Relaxed structures from a DFT study of RuO4 adsorbed on bare rutile TiO2(110)

They can include metastable forms and reference structures, such as a clean host or a free molecule. Learned potentials proposed many of the starting structures, and made any amorphous part.

A slab (H12O82RuTi36), relaxed in r2SCAN+rVV10 with the first 54 atoms held:
131
Lattice="10.9719 0 0 3.3121 10.4601 0 0 0 27" pbc="T T F"
H 0.693 0.504 5
H 3.074 2.247 5
H 5.455 3.991 5
H 7.835 5.734 5
H 10.216 7.477 5
H 12.597 9.221 5
H 6.201 1.511 5.433
O 2.484 1.582 5.391
O 4.865 3.325 5.391
H 8.581 3.255 5.433
H 10.962 4.998 5.433
O 7.245 5.068 5.391
H 2.371 6.741 5.433
O 9.626 6.812 5.391
H 4.751 8.485 5.433
O 12.007 8.555 5.391
H 7.132 10.228 5.433
O 3.415 10.299 5.391
O 6.676 0.872 6.001
O 9.057 2.615 6.001
O 11.438 4.358 6.001
O 2.846 6.102 6.001
O 5.227 7.845 6.001
O 7.608 9.588 6.001
Ti 0 0 7.27
Ti 5.486 0 7.27
O 9.032 0.152 7.27
O 4.321 1.591 7.27
Ti 2.381 1.743 7.27
Ti 7.867 1.743 7.27
O 11.413 1.895 7.27
O 6.701 3.335 7.27
Ti 4.761 3.487 7.27
Ti 10.247 3.487 7.27
O 2.821 3.639 7.27
O 9.082 5.078 7.27
Ti 1.656 5.23 7.27
Ti 7.142 5.23 7.27
O 5.202 5.382 7.27
O 11.463 6.821 7.27
Ti 4.037 6.973 7.27
Ti 9.523 6.973 7.27
O 7.583 7.125 7.27
O 2.871 8.565 7.27
Ti 6.417 8.717 7.27
Ti 11.903 8.717 7.27
O 9.963 8.869 7.27
O 5.252 10.308 7.27
O 6.676 0.872 8.538
O 9.057 2.615 8.538
O 11.438 4.358 8.538
O 2.846 6.102 8.538
O 5.227 7.845 8.538
O 7.608 9.588 8.538
O 2.397 1.727 9.305
O 4.783 3.475 9.305
O 7.161 5.217 9.305
O 9.548 6.964 9.305
O 11.93 8.708 9.313
O 3.328 10.443 9.313
Ti 1.215 0.829 10.474
Ti 3.603 2.576 10.457
O 2.433 4.178 10.546
Ti 5.989 4.324 10.467
O 4.815 5.921 10.547
Ti 8.376 6.072 10.456
O 7.196 7.666 10.546
Ti 10.763 7.821 10.474
Ti 13.132 9.553 10.501
O 8.642 0.695 10.558
O 4.739 1.029 10.557
O 11.023 2.436 10.553
O 7.12 2.774 10.557
O 9.502 4.517 10.557
O 11.883 6.258 10.566
O 3.292 8.001 10.572
O 9.575 9.411 10.553
O 5.672 9.745 10.566
Ti 6.705 0.842 10.68
Ti 9.086 2.586 10.68
Ti 11.467 4.329 10.683
Ti 2.877 6.069 10.682
Ti 5.259 7.813 10.682
Ti 7.637 9.558 10.683
O 2.403 1.743 11.837
O 4.777 3.479 11.844
O 7.157 5.222 11.844
O 9.529 6.961 11.837
O 11.912 8.707 11.854
O 3.332 10.458 11.854
O 6.685 0.866 12.525
O 9.069 2.612 12.525
O 11.459 4.338 12.529
O 2.875 6.068 12.527
O 5.261 7.815 12.527
O 7.63 9.57 12.529
Ti 2.403 1.735 13.628
Ti 4.78 3.475 13.636
Ti 7.16 5.217 13.636
Ti 9.536 6.958 13.628
Ti 11.912 8.696 13.677
Ti 3.341 10.454 13.677
O 9.073 0.108 13.918
O 11.476 1.859 13.938
O 11.439 6.829 13.926
O 2.868 8.582 13.891
O 9.991 8.805 13.938
O 5.263 10.342 13.925
O 4.318 1.622 13.965
Ti 7.881 1.736 13.992
O 6.691 3.36 13.968
Ti 10.267 3.478 14.009
O 2.877 3.59 13.972
O 9.065 5.098 13.964
Ti 1.677 5.215 14.011
O 5.251 5.327 13.976
Ti 4.06 6.954 14
O 7.624 7.066 13.972
Ti 6.437 8.701 14.011
Ti 8.812 10.448 14.008
O 6.718 0.834 15.073
O 9.092 2.572 15.073
O 11.454 4.347 15.077
O 2.852 6.114 15.075
O 5.225 7.852 15.075
O 7.625 9.578 15.077
O 12.026 8.726 16.016
O 3.278 10.354 16.015
Ru 12.925 9.831 16.947
O 8.658 0.676 17.369
O 13.476 9.079 18.336

A slab (H12O82RuTi36), relaxed in r2SCAN+rVV10 with the first 54 atoms held:
131
Lattice="10.9719 0 0 3.3121 10.4601 0 0 0 27" pbc="T T F"
H 0.693 0.504 5
H 3.074 2.247 5
H 5.455 3.991 5
H 7.835 5.734 5
H 10.216 7.477 5
H 12.597 9.221 5
H 6.201 1.511 5.433
O 2.484 1.582 5.391
O 4.865 3.325 5.391
H 8.581 3.255 5.433
H 10.962 4.998 5.433
O 7.245 5.068 5.391
H 2.371 6.741 5.433
O 9.626 6.812 5.391
H 4.751 8.485 5.433
O 12.007 8.555 5.391
H 7.132 10.228 5.433
O 3.415 10.299 5.391
O 6.676 0.872 6.001
O 9.057 2.615 6.001
O 11.438 4.358 6.001
O 2.846 6.102 6.001
O 5.227 7.845 6.001
O 7.608 9.588 6.001
Ti 0 0 7.27
Ti 5.486 0 7.27
O 9.032 0.152 7.27
O 4.321 1.591 7.27
Ti 2.381 1.743 7.27
Ti 7.867 1.743 7.27
O 11.413 1.895 7.27
O 6.701 3.335 7.27
Ti 4.761 3.487 7.27
Ti 10.247 3.487 7.27
O 2.821 3.639 7.27
O 9.082 5.078 7.27
Ti 1.656 5.23 7.27
Ti 7.142 5.23 7.27
O 5.202 5.382 7.27
O 11.463 6.821 7.27
Ti 4.037 6.973 7.27
Ti 9.523 6.973 7.27
O 7.583 7.125 7.27
O 2.871 8.565 7.27
Ti 6.417 8.717 7.27
Ti 11.903 8.717 7.27
O 9.963 8.869 7.27
O 5.252 10.308 7.27
O 6.676 0.872 8.538
O 9.057 2.615 8.538
O 11.438 4.358 8.538
O 2.846 6.102 8.538
O 5.227 7.845 8.538
O 7.608 9.588 8.538
O 2.396 1.727 9.313
O 4.777 3.471 9.306
O 7.163 5.22 9.305
O 9.541 6.961 9.305
O 11.928 8.708 9.305
O 3.338 10.451 9.313
Ti 1.226 0.84 10.501
Ti 3.595 2.573 10.474
Ti 5.981 4.323 10.456
O 4.813 5.922 10.547
Ti 8.37 6.068 10.467
O 7.195 7.666 10.549
Ti 10.754 7.819 10.456
O 9.576 9.41 10.547
Ti 13.142 9.565 10.474
O 8.643 0.695 10.554
O 4.74 1.029 10.565
O 11.023 2.438 10.559
O 7.119 2.773 10.557
O 2.431 4.181 10.554
O 9.5 4.518 10.557
O 11.882 6.262 10.557
O 3.291 8.002 10.565
O 5.673 9.745 10.571
Ti 6.704 0.844 10.683
Ti 9.084 2.587 10.68
Ti 11.467 4.332 10.679
Ti 2.874 6.074 10.683
Ti 5.257 7.815 10.682
Ti 7.637 9.558 10.682
O 4.784 3.486 11.838
O 7.157 5.223 11.844
O 9.537 6.966 11.844
O 11.91 8.704 11.838
O 2.401 1.741 11.855
O 3.321 10.449 11.854
O 6.697 0.855 12.53
O 9.064 2.612 12.525
O 11.449 4.358 12.525
O 2.865 6.085 12.53
O 5.253 7.813 12.528
O 7.64 9.561 12.528
Ti 4.782 3.479 13.629
Ti 7.158 5.22 13.636
Ti 9.54 6.963 13.636
Ti 11.915 8.703 13.629
Ti 2.408 1.739 13.677
Ti 3.319 10.442 13.677
O 9.057 0.091 13.937
O 4.329 1.627 13.93
O 11.452 1.854 13.912
O 2.883 3.604 13.937
O 2.846 8.575 13.93
O 5.246 10.328 13.897
Ti 7.879 1.732 14.009
O 6.698 3.367 13.966
Ti 10.259 3.483 13.99
O 9.07 5.106 13.969
Ti 1.675 5.223 14.009
O 5.256 5.335 13.971
O 11.444 6.843 13.966
Ti 4.056 6.961 14.011
O 7.63 7.072 13.975
Ti 6.44 8.699 14
O 10.004 8.812 13.972
Ti 8.816 10.447 14.011
O 6.693 0.861 15.078
O 9.098 2.579 15.072
O 11.47 4.316 15.072
O 2.863 6.09 15.078
O 5.232 7.857 15.075
O 7.606 9.596 15.075
O 0.112 0.023 16.023
O 2.335 1.651 16.022
Ru 1.011 1.127 16.953
O 11.028 2.43 17.376
O 1.561 0.376 18.343

A slab (H12O82RuTi36), relaxed in r2SCAN+rVV10 with the first 54 atoms held:
131
Lattice="10.9719 0 0 3.3121 10.4601 0 0 0 27" pbc="T T F"
H 0.693 0.504 5
H 3.074 2.247 5
H 5.455 3.991 5
H 7.835 5.734 5
H 10.216 7.477 5
H 12.597 9.221 5
H 6.201 1.511 5.433
O 2.484 1.582 5.391
O 4.865 3.325 5.391
H 8.581 3.255 5.433
H 10.962 4.998 5.433
O 7.245 5.068 5.391
H 2.371 6.741 5.433
O 9.626 6.812 5.391
H 4.751 8.485 5.433
O 12.007 8.555 5.391
H 7.132 10.228 5.433
O 3.415 10.299 5.391
O 6.676 0.872 6.001
O 9.057 2.615 6.001
O 11.438 4.358 6.001
O 2.846 6.102 6.001
O 5.227 7.845 6.001
O 7.608 9.588 6.001
Ti 0 0 7.27
Ti 5.486 0 7.27
O 9.032 0.152 7.27
O 4.321 1.591 7.27
Ti 2.381 1.743 7.27
Ti 7.867 1.743 7.27
O 11.413 1.895 7.27
O 6.701 3.335 7.27
Ti 4.761 3.487 7.27
Ti 10.247 3.487 7.27
O 2.821 3.639 7.27
O 9.082 5.078 7.27
Ti 1.656 5.23 7.27
Ti 7.142 5.23 7.27
O 5.202 5.382 7.27
O 11.463 6.821 7.27
Ti 4.037 6.973 7.27
Ti 9.523 6.973 7.27
O 7.583 7.125 7.27
O 2.871 8.565 7.27
Ti 6.417 8.717 7.27
Ti 11.903 8.717 7.27
O 9.963 8.869 7.27
O 5.252 10.308 7.27
O 6.676 0.872 8.538
O 9.057 2.615 8.538
O 11.438 4.358 8.538
O 2.846 6.102 8.538
O 5.227 7.845 8.538
O 7.608 9.588 8.538
O 2.401 1.728 9.303
O 4.792 3.479 9.308
O 7.163 5.217 9.316
O 9.536 6.952 9.308
O 11.927 8.704 9.303
O 3.334 10.445 9.307
Ti 3.618 2.585 10.449
Ti 10.744 7.802 10.45
O 8.644 0.69 10.545
Ti 1.232 0.835 10.468
O 11.027 2.434 10.545
O 2.434 4.179 10.544
Ti 6.005 4.329 10.496
Ti 8.36 6.054 10.496
O 9.575 9.409 10.544
Ti 13.132 9.55 10.468
O 4.741 1.029 10.56
O 7.122 2.77 10.57
O 9.503 4.514 10.57
O 4.814 5.924 10.558
O 11.882 6.258 10.56
O 7.194 7.667 10.558
O 3.29 8.002 10.563
O 5.673 9.746 10.563
Ti 6.707 0.837 10.678
Ti 9.091 2.579 10.682
Ti 11.471 4.325 10.678
Ti 2.878 6.07 10.683
Ti 5.259 7.812 10.687
Ti 7.639 9.556 10.683
O 2.394 1.738 11.842
O 4.762 3.476 11.834
O 9.545 6.979 11.834
O 11.918 8.711 11.842
O 3.327 10.453 11.846
O 7.159 5.22 11.871
O 6.704 0.841 12.525
O 9.093 2.577 12.524
O 11.468 4.33 12.525
O 2.862 6.082 12.529
O 5.243 7.834 12.531
O 7.632 9.575 12.529
Ti 2.399 1.732 13.635
Ti 4.775 3.474 13.625
Ti 9.543 6.966 13.625
Ti 11.921 8.704 13.635
Ti 3.334 10.443 13.64
Ti 7.165 5.213 13.72
O 6.673 3.331 13.902
O 9.106 5.113 13.902
O 5.236 5.32 13.939
O 7.643 7.083 13.939
O 9.086 0.102 13.978
O 4.305 1.613 13.955
Ti 7.883 1.718 13.996
O 11.456 1.837 13.979
Ti 10.279 3.472 13.996
O 2.862 3.58 13.969
Ti 1.679 5.22 14.01
O 11.459 6.852 13.954
Ti 4.056 6.96 14.012
O 2.863 8.591 13.962
Ti 6.436 8.703 14.012
O 10.019 8.82 13.969
O 5.241 10.333 13.962
Ti 8.813 10.445 14.011
O 6.695 0.866 15.071
O 9.035 2.657 15.075
O 11.449 4.348 15.071
O 2.867 6.086 15.078
O 5.256 7.818 15.077
O 7.628 9.572 15.078
O 7.251 5.093 15.944
Ru 7.838 4.29 17.338
O 7.281 2.712 17.401
O 9.51 4.343 17.403
O 7.238 5.108 18.674
